Relaxed surfaces of CoGeS (P21/c)

Miller indices refer to the conventional cell with roughly a = 5.8 Å, b = 5.7 Å, c = 5.8 Å, beta = 112.4°. A slab's termination, or an adsorbate's site, needn't be the most stable one. Unless it was free, the lattice is the bulk crystal's, which may come from another functional.

A (001) slab (8 Co, 8 Ge and 8 S atoms), relaxed in r2SCAN:
24
Lattice="5.6725 0 0 0 5.6985 0 0 0 23.2967" pbc="T T F"
S 4.899 0.818 7.129
Ge 3.62 3.806 7.42
Co 5.642 2.792 7.581
S 2.008 2.176 7.908
Co 2.93 0.197 7.988
Ge 0.735 4.984 8.114
Ge 4.935 2.79 9.755
Co 2.774 1.828 10.036
S 3.571 5.512 9.956
Co 5.608 4.912 10.589
S 0.754 1.212 10.687
Ge 2.069 3.928 10.99
Ge 3.604 1.77 12.307
S 4.919 4.486 12.609
Co 0.065 0.786 12.707
S 2.102 0.187 13.341
Co 2.898 3.871 13.26
Ge 0.738 2.909 13.542
Ge 4.938 0.715 15.183
Co 2.743 5.502 15.308
S 3.665 3.523 15.389
Co 0.03 2.907 15.716
Ge 2.053 1.892 15.877
S 0.774 4.881 16.167

A (100) slab (8 Co, 8 Ge and 8 S atoms), relaxed in r2SCAN:
24
Lattice="5.6725 0 0 0 5.7226 0 0 0 23.0574" pbc="T T F"
Ge 0.824 2.818 7.261
Ge 2.012 5.679 7.261
Co 5.646 0.811 7.828
Co 2.863 3.672 7.828
S 3.596 1.614 7.902
S 4.913 4.476 7.902
S 0.736 1.364 9.738
S 2.1 4.225 9.738
Co 2.773 2.164 9.974
Co 0.064 5.025 9.974
Ge 3.604 0.06 10.769
Ge 4.905 2.922 10.769
Ge 2.069 2.079 12.288
Ge 0.767 4.941 12.288
Co 5.609 2.837 13.083
Co 2.9 5.698 13.083
S 4.936 0.776 13.32
S 3.572 3.637 13.32
S 2.077 0.525 15.156
Co 0.027 1.329 15.23
S 0.76 3.387 15.156
Co 2.809 4.19 15.23
Ge 3.66 2.183 15.796
Ge 4.848 5.044 15.796

A (010) slab (8 Co, 8 Ge and 8 S atoms), relaxed in r2SCAN:
24
Lattice="5.6985 0 0 -2.1488 5.3038 0 0 0 24.0549" pbc="T T F"
S 0.263 1.731 7.025
Ge 1.515 4.79 7.06
Co -0.308 3.621 7.832
Co 3.999 1.597 7.961
S 3.325 3.608 8.391
Ge 1.758 0.68 8.523
S 4.459 0.931 9.898
Ge 0.709 3.298 9.878
Co 2.794 4.234 10.547
Co 0.786 1.037 10.679
S -0.882 4.32 11.334
Ge 2.887 1.973 11.38
S 0.192 1.668 12.721
Ge 1.812 4.625 12.675
Co -0.288 3.689 13.376
Co 3.869 1.582 13.508
Ge 1.783 0.646 14.177
S 3.385 3.583 14.157
Ge 0.683 3.332 15.532
S 4.399 0.956 15.664
Co 2.924 4.249 16.094
Co 0.767 0.969 16.222
Ge 2.59 2.138 16.995
S -0.812 4.382 17.03

A (11-1) slab (12 Co, 12 Ge and 12 S atoms), relaxed in r2SCAN:
36
Lattice="6.3821 0 0 -3.1694 7.3895 0 0 0 24.6637" pbc="T T F"
S -0.03 5.335 7.177
Ge 3.123 5.544 7.623
S 4.87 2.222 7.916
Ge 1.511 2.115 8.334
Co -1.304 4.35 8.618
Co 6.063 0.606 8.72
Co 3.523 0.798 8.805
Co 1.25 4.457 8.777
Ge -1.447 6.715 9.099
S 1.529 6.516 9.523
Ge 3.239 4.137 10.143
S -0.133 3.929 10.363
S 3.245 1.798 10.662
Ge -0.079 1.586 10.86
S -1.536 6.584 11.567
Ge 1.543 6.418 11.914
Co 1.858 1.291 12.253
Co -0.308 4.947 12.324
Co 3.477 5.081 12.34
Co 4.48 1.348 12.41
Ge 1.627 3.611 12.749
S 4.705 3.445 13.097
Ge 0.036 1.053 13.803
S 3.094 0.841 14.001
S 3.302 6.099 14.3
Ge -0.069 5.891 14.521
S 1.641 3.512 15.141
Ge 4.617 3.313 15.564
Co 2.815 1.841 15.858
Co 0.276 2.033 15.943
Co 1.92 5.571 15.886
Co -1.908 5.679 16.046
Ge 4.828 0.524 16.33
S 1.469 0.417 16.748
Ge 0.046 4.484 17.041
S 3.199 4.693 17.487
